Relaxed structures from a DFT study of AlMe3 adsorbed on Mo(110), with half a layer of O in threefold hollows (2×1)

They can include metastable forms and reference structures, such as a clean host or a free molecule. Learned potentials proposed many of the starting structures, and made any amorphous part.

A slab (AlC3H9Mo64O8), relaxed in r2SCAN+rVV10 with the first 32 atoms held:
85
Lattice="10.8912 0 0 -3.6304 10.2683 0 0 0 29" pbc="T T F"
Mo 0.908 1.284 5
Mo 3.63 1.284 5
Mo 6.353 1.284 5
Mo 9.076 1.284 5
Mo 0 3.851 5
Mo 2.723 3.851 5
Mo 5.446 3.851 5
Mo 8.168 3.851 5
Mo -0.908 6.418 5
Mo 1.815 6.418 5
Mo 4.538 6.418 5
Mo 7.261 6.418 5
Mo -1.815 8.985 5
Mo 0.908 8.985 5
Mo 3.63 8.985 5
Mo 6.353 8.985 5
Mo 0 0 7.223
Mo 2.723 0 7.223
Mo 5.446 0 7.223
Mo 8.168 0 7.223
Mo -0.908 2.567 7.223
Mo 1.815 2.567 7.223
Mo 4.538 2.567 7.223
Mo 7.261 2.567 7.223
Mo -1.815 5.134 7.223
Mo 0.908 5.134 7.223
Mo 3.63 5.134 7.223
Mo 6.353 5.134 7.223
Mo -2.723 7.701 7.223
Mo 0 7.701 7.223
Mo 2.723 7.701 7.223
Mo 5.446 7.701 7.223
Mo 3.612 1.296 9.424
Mo 9.059 1.313 9.418
Mo 2.704 3.852 9.424
Mo 8.143 3.871 9.431
Mo 1.805 6.443 9.442
Mo 7.237 6.432 9.428
Mo 0.918 8.983 9.448
Mo 6.343 9.006 9.415
Mo 0.903 1.29 9.482
Mo 6.346 1.296 9.477
Mo -0.005 3.859 9.478
Mo 5.435 3.861 9.492
Mo -0.912 6.424 9.482
Mo 4.515 6.443 9.497
Mo -1.818 8.99 9.476
Mo 3.633 8.998 9.48
Mo 5.345 0.081 11.6
Mo 10.793 0.078 11.617
Mo 4.429 2.628 11.644
Mo 9.862 2.639 11.622
Mo 3.478 5.19 11.582
Mo 8.936 5.212 11.632
Mo 8.041 7.784 11.632
Mo 1.834 2.519 11.692
Mo 7.268 2.549 11.696
Mo 0.9 5.08 11.679
Mo 6.356 5.109 11.712
Mo -0.003 7.651 11.671
Mo 5.464 7.698 11.664
Mo -0.881 10.227 11.688
Mo 4.558 10.246 11.663
Mo 2.6 7.692 11.871
O 1.308 0.9 12.804
O 6.764 0.911 12.792
O 0.388 3.457 12.8
O 5.818 3.482 12.823
O -0.526 6.02 12.804
O -1.406 8.599 12.802
O 4.933 6.062 12.911
O 4.197 8.705 12.864
H 1.684 8.327 13.739
C 2.193 7.416 14.153
H 2.493 4.159 14.434
Al 4.028 6.318 14.504
H 1.396 6.755 14.493
C 3.304 4.572 15.043
H 2.648 7.918 15.025
H 4.1 3.821 15.079
H 5.484 8.298 15.283
C 5.21 7.32 15.689
H 6.14 6.766 15.856
H 2.9 4.66 16.059
H 4.768 7.491 16.675

A slab (AlC3H9Mo64O8), relaxed in r2SCAN+rVV10 with the first 32 atoms held:
85
Lattice="10.8912 0 0 -3.6304 10.2683 0 0 0 29" pbc="T T F"
Mo 0.908 1.284 5
Mo 3.63 1.284 5
Mo 6.353 1.284 5
Mo 9.076 1.284 5
Mo 0 3.851 5
Mo 2.723 3.851 5
Mo 5.446 3.851 5
Mo 8.168 3.851 5
Mo -0.908 6.418 5
Mo 1.815 6.418 5
Mo 4.538 6.418 5
Mo 7.261 6.418 5
Mo -1.815 8.985 5
Mo 0.908 8.985 5
Mo 3.63 8.985 5
Mo 6.353 8.985 5
Mo 0 0 7.223
Mo 2.723 0 7.223
Mo 5.446 0 7.223
Mo 8.168 0 7.223
Mo -0.908 2.567 7.223
Mo 1.815 2.567 7.223
Mo 4.538 2.567 7.223
Mo 7.261 2.567 7.223
Mo -1.815 5.134 7.223
Mo 0.908 5.134 7.223
Mo 3.63 5.134 7.223
Mo 6.353 5.134 7.223
Mo -2.723 7.701 7.223
Mo 0 7.701 7.223
Mo 2.723 7.701 7.223
Mo 5.446 7.701 7.223
Mo 3.612 1.296 9.424
Mo 9.059 1.313 9.418
Mo 2.704 3.852 9.424
Mo 8.142 3.871 9.431
Mo 1.805 6.443 9.442
Mo 7.237 6.432 9.428
Mo 0.918 8.983 9.448
Mo 6.343 9.006 9.415
Mo 0.903 1.29 9.482
Mo 6.346 1.296 9.477
Mo -0.005 3.859 9.478
Mo 5.435 3.861 9.492
Mo -0.912 6.424 9.482
Mo 4.515 6.443 9.497
Mo -1.818 8.99 9.476
Mo 3.633 8.998 9.48
Mo 5.345 0.08 11.6
Mo 10.793 0.078 11.617
Mo 4.429 2.628 11.644
Mo 9.862 2.639 11.622
Mo 3.478 5.19 11.582
Mo 8.936 5.211 11.632
Mo 8.041 7.784 11.632
Mo 1.834 2.518 11.691
Mo 7.268 2.548 11.696
Mo 0.9 5.08 11.679
Mo 6.357 5.109 11.712
Mo -0.003 7.651 11.671
Mo 5.464 7.698 11.664
Mo -0.88 10.227 11.688
Mo 4.558 10.245 11.663
Mo 2.6 7.692 11.871
O 1.307 0.9 12.804
O 6.764 0.911 12.792
O 0.388 3.457 12.8
O 5.818 3.481 12.822
O -0.526 6.02 12.804
O -1.406 8.599 12.802
O 4.934 6.062 12.911
O 4.196 8.704 12.864
H 1.683 8.324 13.739
C 2.194 7.415 14.152
H 2.498 4.153 14.431
Al 4.029 6.315 14.504
H 1.397 6.753 14.493
C 3.305 4.568 15.042
H 2.649 7.918 15.024
H 4.103 3.819 15.081
H 5.489 8.292 15.281
C 5.211 7.316 15.689
H 6.139 6.759 15.858
H 2.898 4.657 16.057
H 4.77 7.491 16.675

A slab (AlC3H9Mo64O8), relaxed in r2SCAN+rVV10 with the first 32 atoms held:
85
Lattice="10.8912 0 0 -3.6304 10.2683 0 0 0 29" pbc="T T F"
Mo 0.908 1.284 5
Mo 3.63 1.284 5
Mo 6.353 1.284 5
Mo 9.076 1.284 5
Mo 0 3.851 5
Mo 2.723 3.851 5
Mo 5.446 3.851 5
Mo 8.168 3.851 5
Mo -0.908 6.418 5
Mo 1.815 6.418 5
Mo 4.538 6.418 5
Mo 7.261 6.418 5
Mo -1.815 8.985 5
Mo 0.908 8.985 5
Mo 3.63 8.985 5
Mo 6.353 8.985 5
Mo 0 0 7.223
Mo 2.723 0 7.223
Mo 5.446 0 7.223
Mo 8.168 0 7.223
Mo -0.908 2.567 7.223
Mo 1.815 2.567 7.223
Mo 4.538 2.567 7.223
Mo 7.261 2.567 7.223
Mo -1.815 5.134 7.223
Mo 0.908 5.134 7.223
Mo 3.63 5.134 7.223
Mo 6.353 5.134 7.223
Mo -2.723 7.701 7.223
Mo 0 7.701 7.223
Mo 2.723 7.701 7.223
Mo 5.446 7.701 7.223
Mo 9.058 1.297 9.417
Mo 8.145 3.868 9.425
Mo 1.807 6.431 9.434
Mo 7.245 6.435 9.42
Mo 0.889 9.003 9.424
Mo 6.335 9.007 9.409
Mo 0.895 1.28 9.465
Mo 3.615 1.303 9.451
Mo 6.341 1.294 9.49
Mo 0 3.855 9.475
Mo 2.711 3.857 9.455
Mo 5.432 3.868 9.511
Mo -0.917 6.426 9.474
Mo 4.535 6.424 9.489
Mo -1.819 8.994 9.479
Mo 3.625 8.991 9.486
Mo 5.348 0.083 11.642
Mo 10.786 0.112 11.615
Mo 9.872 2.64 11.614
Mo 8.942 5.225 11.617
Mo 5.471 7.688 11.619
Mo 2.591 7.777 11.604
Mo 8.06 7.798 11.626
Mo 7.279 2.53 11.685
Mo 1.823 2.56 11.717
Mo 4.437 2.619 11.711
Mo 0.89 5.112 11.674
Mo 6.374 5.122 11.705
Mo 3.473 5.171 11.697
Mo 0.021 7.677 11.687
Mo -0.898 10.246 11.693
Mo 4.551 10.219 11.695
O 1.303 0.88 12.829
O 6.782 0.899 12.826
O 0.346 3.497 12.804
O 5.962 3.504 12.836
O -0.518 6.052 12.799
O -1.414 8.612 12.806
O 4.992 6.111 12.952
O 4.1 8.516 12.959
C 3.279 3.338 13.527
H 2.315 2.976 13.914
H 3.32 4.396 13.858
H 4.047 2.822 14.12
Al 4.491 7.298 14.331
H 2.006 6.474 14.585
H 6.782 8.453 14.697
C 2.851 6.731 15.232
C 6.096 7.843 15.295
H 6.669 6.972 15.633
H 3.027 5.87 15.885
H 2.505 7.543 15.882
H 5.854 8.428 16.188

A slab (AlC3H9Mo64O8), relaxed in r2SCAN+rVV10 with the first 32 atoms held:
85
Lattice="10.8912 0 0 -3.6304 10.2683 0 0 0 29" pbc="T T F"
Mo 0.908 1.284 5
Mo 3.63 1.284 5
Mo 6.353 1.284 5
Mo 9.076 1.284 5
Mo 0 3.851 5
Mo 2.723 3.851 5
Mo 5.446 3.851 5
Mo 8.168 3.851 5
Mo -0.908 6.418 5
Mo 1.815 6.418 5
Mo 4.538 6.418 5
Mo 7.261 6.418 5
Mo -1.815 8.985 5
Mo 0.908 8.985 5
Mo 3.63 8.985 5
Mo 6.353 8.985 5
Mo 0 0 7.223
Mo 2.723 0 7.223
Mo 5.446 0 7.223
Mo 8.168 0 7.223
Mo -0.908 2.567 7.223
Mo 1.815 2.567 7.223
Mo 4.538 2.567 7.223
Mo 7.261 2.567 7.223
Mo -1.815 5.134 7.223
Mo 0.908 5.134 7.223
Mo 3.63 5.134 7.223
Mo 6.353 5.134 7.223
Mo -2.723 7.701 7.223
Mo 0 7.701 7.223
Mo 2.723 7.701 7.223
Mo 5.446 7.701 7.223
Mo 3.62 1.298 9.435
Mo 9.055 1.304 9.429
Mo 2.707 3.866 9.441
Mo 8.148 3.865 9.421
Mo 1.796 6.438 9.447
Mo 7.246 6.424 9.408
Mo 0.897 8.996 9.447
Mo 6.337 9.008 9.407
Mo 0.899 1.296 9.477
Mo 6.35 1.295 9.484
Mo -0.006 3.859 9.482
Mo 5.443 3.857 9.491
Mo -0.921 6.413 9.463
Mo 4.523 6.425 9.484
Mo -1.817 8.99 9.47
Mo 3.612 9 9.509
Mo 10.763 0.086 11.624
Mo 4.432 2.622 11.638
Mo 9.873 2.651 11.632
Mo 3.511 5.246 11.646
Mo 8.965 5.24 11.609
Mo 5.477 7.679 11.596
Mo 8.053 7.793 11.607
Mo 5.307 0.054 11.681
Mo 7.278 2.519 11.692
Mo 1.838 2.551 11.702
Mo 0.926 5.113 11.706
Mo 6.38 5.104 11.7
Mo -0.006 7.697 11.702
Mo 2.61 7.758 11.704
Mo 4.55 10.212 11.702
Mo -0.942 10.264 11.663
O 1.281 0.929 12.805
O 6.825 0.921 12.837
O 0.388 3.484 12.808
O 5.847 3.474 12.804
O -0.513 6.02 12.824
O -1.467 8.641 12.798
O 5.008 6.068 12.944
O 4.212 8.503 13.001
C 1.421 8.585 13.478
H 1.422 9.664 13.768
H 0.458 8.222 13.868
H 2.165 8.128 14.135
Al 4.746 7.278 14.351
H 6.775 8.855 14.735
H 7.285 7.176 14.81
H 2.507 6.089 15.006
C 6.47 7.86 15.074
C 3.341 6.582 15.515
H 3.813 5.819 16.146
H 2.916 7.322 16.199
H 6.441 7.896 16.169

A slab (AlC3H9Mo64O8), relaxed in rev-vdW-DF2 with the first 32 atoms held:
85
Lattice="10.9054 0 0 -3.6351 10.2817 0 0 0 29.0377" pbc="T T F"
Mo 0.909 1.286 5.007
Mo 3.635 1.286 5.007
Mo 6.361 1.286 5.007
Mo 9.088 1.286 5.007
Mo 0 3.856 5.007
Mo 2.727 3.856 5.007
Mo 5.453 3.856 5.007
Mo 8.179 3.856 5.007
Mo -0.909 6.426 5.007
Mo 1.817 6.426 5.007
Mo 4.544 6.426 5.007
Mo 7.27 6.426 5.007
Mo -1.817 8.997 5.007
Mo 0.909 8.997 5.007
Mo 3.635 8.997 5.007
Mo 6.361 8.997 5.007
Mo 0 0 7.232
Mo 2.727 0 7.232
Mo 5.453 0 7.232
Mo 8.179 0 7.232
Mo -0.909 2.57 7.232
Mo 1.817 2.57 7.232
Mo 4.544 2.57 7.232
Mo 7.27 2.57 7.232
Mo -1.817 5.141 7.232
Mo 0.909 5.141 7.232
Mo 3.635 5.141 7.232
Mo 6.361 5.141 7.232
Mo -2.727 7.711 7.232
Mo 0 7.711 7.232
Mo 2.727 7.711 7.232
Mo 5.453 7.711 7.232
Mo 3.615 1.298 9.436
Mo 9.069 1.316 9.429
Mo 2.706 3.857 9.435
Mo 8.151 3.877 9.442
Mo 7.244 6.441 9.439
Mo 6.35 9.02 9.425
Mo 0.903 1.292 9.494
Mo 6.353 1.298 9.489
Mo -0.006 3.865 9.49
Mo 5.439 3.866 9.504
Mo -0.915 6.432 9.493
Mo 1.807 6.453 9.454
Mo 4.521 6.451 9.504
Mo -1.822 9.002 9.489
Mo 0.919 8.995 9.46
Mo 3.635 9.008 9.493
Mo 5.35 0.085 11.617
Mo 10.804 0.087 11.632
Mo 9.872 2.65 11.638
Mo 3.483 5.21 11.597
Mo 8.944 5.225 11.648
Mo 8.049 7.8 11.646
Mo 1.829 2.53 11.702
Mo 4.43 2.638 11.657
Mo 7.268 2.558 11.707
Mo 0.894 5.094 11.691
Mo 6.357 5.122 11.723
Mo -0.012 7.665 11.679
Mo 5.458 7.712 11.67
Mo -0.888 10.246 11.699
Mo 4.556 10.266 11.672
Mo 2.597 7.704 11.898
O 1.314 0.905 12.828
O 6.777 0.917 12.818
O 0.392 3.465 12.826
O 5.829 3.488 12.846
O -0.525 6.031 12.829
O -1.405 8.613 12.826
O 4.952 6.074 12.936
O 4.204 8.72 12.886
H 1.658 8.349 13.756
C 2.187 7.446 14.181
H 2.526 4.146 14.48
Al 4.037 6.336 14.545
H 1.396 6.769 14.531
H 2.651 7.964 15.048
C 3.316 4.587 15.108
H 4.135 3.85 15.176
H 5.48 8.352 15.311
C 5.219 7.365 15.723
H 6.161 6.814 15.888
H 2.885 4.692 16.119
H 4.771 7.53 16.716

A slab (AlC3H9Mo64O8), relaxed in vdW-DF2 with the first 32 atoms held:
85
Lattice="11.1831 0 0 -3.7277 10.5435 0 0 0 29.7772" pbc="T T F"
Mo 0.932 1.318 5.134
Mo 3.727 1.318 5.134
Mo 6.523 1.318 5.134
Mo 9.319 1.318 5.134
Mo 0 3.954 5.134
Mo 2.796 3.954 5.134
Mo 5.592 3.954 5.134
Mo 8.387 3.954 5.134
Mo -0.932 6.59 5.134
Mo 1.864 6.59 5.134
Mo 4.66 6.59 5.134
Mo 7.456 6.59 5.134
Mo -1.864 9.226 5.134
Mo 0.932 9.226 5.134
Mo 3.727 9.226 5.134
Mo 6.523 9.226 5.134
Mo 0 0 7.417
Mo 2.796 0 7.417
Mo 5.592 0 7.417
Mo 8.387 0 7.417
Mo -0.932 2.636 7.417
Mo 1.864 2.636 7.417
Mo 4.66 2.636 7.417
Mo 7.456 2.636 7.417
Mo -1.864 5.272 7.417
Mo 0.932 5.272 7.417
Mo 3.727 5.272 7.417
Mo 6.523 5.272 7.417
Mo -2.796 7.907 7.417
Mo 0 7.907 7.417
Mo 2.796 7.907 7.417
Mo 5.592 7.907 7.417
Mo 0.927 1.326 9.734
Mo 3.703 1.329 9.672
Mo 6.512 1.329 9.746
Mo 9.295 1.346 9.684
Mo 0 3.96 9.728
Mo 2.783 3.971 9.684
Mo 5.591 3.955 9.74
Mo 8.363 3.958 9.667
Mo -0.945 6.588 9.722
Mo 1.844 6.619 9.691
Mo 4.649 6.618 9.744
Mo 7.441 6.614 9.663
Mo -1.857 9.225 9.734
Mo 0.932 9.222 9.72
Mo 6.506 9.247 9.677
Mo 3.738 9.237 9.751
Mo 5.456 0.136 11.929
Mo 11.05 0.079 11.935
Mo 10.1 2.726 11.939
Mo 6.552 5.249 11.927
Mo 3.569 5.402 11.903
Mo 9.19 5.38 11.92
Mo 8.265 8.001 11.935
Mo 1.913 2.59 12.009
Mo 7.492 2.628 12.042
Mo 4.526 2.691 11.954
Mo 0.936 5.214 11.987
Mo 5.611 7.859 12.012
Mo -0.913 10.507 11.998
Mo 4.687 10.489 12.009
Mo 0.063 7.896 12.054
Mo 2.67 7.902 12.097
O 1.332 0.925 13.12
O 6.966 0.944 13.135
O 0.419 3.539 13.116
O -0.545 6.141 13.133
O -1.473 8.843 13.131
O 4.244 8.854 13.185
O 5.972 3.61 13.285
O 5.166 6.085 13.314
C 1.577 8.204 14.123
H 0.547 8.029 14.445
H 1.89 9.176 14.509
H 2.18 7.42 14.6
Al 5.479 4.816 14.715
H 2.876 4.536 15.019
H 7.957 5.537 15.158
C 3.784 4.26 15.567
H 3.747 3.174 15.709
C 7.077 5.296 15.763
H 7.365 4.476 16.431
H 6.878 6.167 16.397
H 3.701 4.712 16.562

A slab (AlC3H9Mo64O8), relaxed in rev-vdW-DF2 with the first 32 atoms held:
85
Lattice="10.9054 0 0 -3.6351 10.2817 0 0 0 29.0377" pbc="T T F"
Mo 0.909 1.286 5.007
Mo 3.635 1.286 5.007
Mo 6.361 1.286 5.007
Mo 9.088 1.286 5.007
Mo 0 3.856 5.007
Mo 2.727 3.856 5.007
Mo 5.453 3.856 5.007
Mo 8.179 3.856 5.007
Mo -0.909 6.426 5.007
Mo 1.817 6.426 5.007
Mo 4.544 6.426 5.007
Mo 7.27 6.426 5.007
Mo -1.817 8.997 5.007
Mo 0.909 8.997 5.007
Mo 3.635 8.997 5.007
Mo 6.361 8.997 5.007
Mo 0 0 7.232
Mo 2.727 0 7.232
Mo 5.453 0 7.232
Mo 8.179 0 7.232
Mo -0.909 2.57 7.232
Mo 1.817 2.57 7.232
Mo 4.544 2.57 7.232
Mo 7.27 2.57 7.232
Mo -1.817 5.141 7.232
Mo 0.909 5.141 7.232
Mo 3.635 5.141 7.232
Mo 6.361 5.141 7.232
Mo -2.727 7.711 7.232
Mo 0 7.711 7.232
Mo 2.727 7.711 7.232
Mo 5.453 7.711 7.232
Mo 3.62 1.301 9.442
Mo 9.069 1.304 9.431
Mo 2.708 3.883 9.449
Mo 8.16 3.871 9.419
Mo 7.253 6.444 9.434
Mo 0.891 9.011 9.446
Mo 6.341 9.015 9.438
Mo 0.907 1.293 9.491
Mo 6.357 1.287 9.494
Mo -0.014 3.855 9.474
Mo 5.443 3.867 9.495
Mo -0.908 6.429 9.493
Mo 1.803 6.436 9.467
Mo 4.534 6.438 9.51
Mo -1.828 9.012 9.501
Mo 3.629 9.004 9.498
Mo 5.331 0.062 11.65
Mo 10.778 0.097 11.635
Mo 1.826 2.568 11.647
Mo 9.878 2.697 11.602
Mo 8.988 5.233 11.629
Mo 8.057 7.81 11.642
Mo 2.741 0.002 11.732
Mo 7.288 2.535 11.688
Mo 4.433 2.681 11.653
Mo 6.385 5.114 11.683
Mo 3.537 5.179 11.718
Mo -0.033 7.702 11.696
Mo 5.464 7.682 11.693
Mo 2.578 7.767 11.692
Mo 4.56 10.246 11.697
Mo 0.912 5.127 11.768
O 6.762 0.901 12.821
O 5.886 3.477 12.834
O 5.052 6.065 12.847
O 4.073 8.641 12.836
O -1.427 8.652 12.841
O -0.546 6.079 12.853
O 1.314 0.943 12.963
O 0.448 3.369 13.005
C 2.376 5.897 13.553
H 2.495 6.961 13.871
H 1.404 5.585 13.981
H 3.139 5.334 14.123
Al 0.749 2.087 14.375
H 9.059 1.93 14.676
H 3.202 2.821 14.846
H 9.823 0.374 15.027
C 9.95 1.466 15.13
C 2.308 2.592 15.451
H 2.587 1.776 16.137
H 2.101 3.476 16.076
H 9.911 1.69 16.21

A slab (AlC3H9Mo64O8), relaxed in vdW-DF2 with the first 32 atoms held:
85
Lattice="11.1831 0 0 -3.7277 10.5435 0 0 0 29.7772" pbc="T T F"
Mo 0.932 1.318 5.134
Mo 3.727 1.318 5.134
Mo 6.523 1.318 5.134
Mo 9.319 1.318 5.134
Mo 0 3.954 5.134
Mo 2.796 3.954 5.134
Mo 5.592 3.954 5.134
Mo 8.387 3.954 5.134
Mo -0.932 6.59 5.134
Mo 1.864 6.59 5.134
Mo 4.66 6.59 5.134
Mo 7.456 6.59 5.134
Mo -1.864 9.226 5.134
Mo 0.932 9.226 5.134
Mo 3.727 9.226 5.134
Mo 6.523 9.226 5.134
Mo 0 0 7.417
Mo 2.796 0 7.417
Mo 5.592 0 7.417
Mo 8.387 0 7.417
Mo -0.932 2.636 7.417
Mo 1.864 2.636 7.417
Mo 4.66 2.636 7.417
Mo 7.456 2.636 7.417
Mo -1.864 5.272 7.417
Mo 0.932 5.272 7.417
Mo 3.727 5.272 7.417
Mo 6.523 5.272 7.417
Mo -2.796 7.907 7.417
Mo 0 7.907 7.417
Mo 2.796 7.907 7.417
Mo 5.592 7.907 7.417
Mo 0.937 1.323 9.735
Mo 3.717 1.333 9.684
Mo 6.522 1.321 9.736
Mo 9.3 1.333 9.677
Mo -0.016 3.952 9.724
Mo 2.776 3.987 9.694
Mo 5.584 3.976 9.737
Mo 8.367 3.974 9.661
Mo -0.925 6.589 9.741
Mo 1.855 6.588 9.719
Mo 4.668 6.599 9.748
Mo 7.443 6.608 9.679
Mo -1.869 9.241 9.745
Mo 0.903 9.244 9.675
Mo 3.719 9.232 9.734
Mo 6.503 9.246 9.676
Mo 11.038 0.076 11.933
Mo 1.878 2.604 11.941
Mo 4.523 2.769 11.937
Mo 10.113 2.771 11.898
Mo 9.221 5.354 11.936
Mo 2.649 8.031 11.925
Mo 8.258 8.008 11.938
Mo 5.46 0.054 11.952
Mo 7.49 2.591 11.989
Mo 6.565 5.24 11.99
Mo 0.005 7.873 12.002
Mo 5.627 7.855 11.997
Mo -0.893 10.53 12.041
Mo 4.708 10.502 12.005
Mo 0.997 5.237 12.109
Mo 3.6 5.271 12.074
O 6.924 0.913 13.115
O 6.043 3.556 13.128
O 4.163 8.834 13.119
O -1.447 8.854 13.136
O -0.532 6.212 13.157
O 5.162 6.215 13.155
O 1.324 0.944 13.277
O 0.451 3.382 13.34
C 2.484 5.711 14.098
H 2.749 6.722 14.415
H 1.487 5.494 14.491
H 3.167 5.006 14.585
Al 0.765 2.084 14.723
H 9.351 1.954 15.1
H 3.254 2.684 15.283
H 10.099 0.393 15.413
C 10.243 1.475 15.519
C 2.333 2.495 15.844
H 2.537 1.647 16.509
H 2.16 3.364 16.487
H 10.24 1.687 16.594
